Relaxed structures: AgIn2 with Al on 3 of 16 In sites

The cell and atoms relaxed within their starting symmetry. The learned potential PET-MAD chose the sites of any additives.

The crystal (Ag8Al3In13), relaxed in r2SCAN:
24
Lattice="8.796 -0.0047 -0.0366 -3.5241 8.0498 0.0448 -3.5482 -3.4184 7.2878" pbc="T T T"
Al 4.295 5.826 0.473
Ag -0.87 0.635 0.911
Ag 1.768 4.604 0.936
In 1.752 7.492 1.201
In 1.852 -0.117 1.771
In 3.537 2.405 1.752
Ag -2.561 1.949 2.663
Ag -0.118 5.639 2.725
In 0.341 2.686 2.819
In -2.983 4.852 2.764
In -0.982 -0.382 3.678
In 2.62 5.098 3.694
In 4.415 0.009 4.214
Ag 1.753 -1.081 4.547
Ag 4.346 2.88 4.529
Al 1.88 1.645 5.097
In -1.748 2.27 5.49
In -0.134 4.78 5.528
In -3.49 5.15 6.198
Ag 0.083 0.131 6.411
Ag 2.553 3.928 6.406
In -2.708 -1.075 6.562
Al 2.599 -0.765 7.208
In -4.587 1.592 7.31
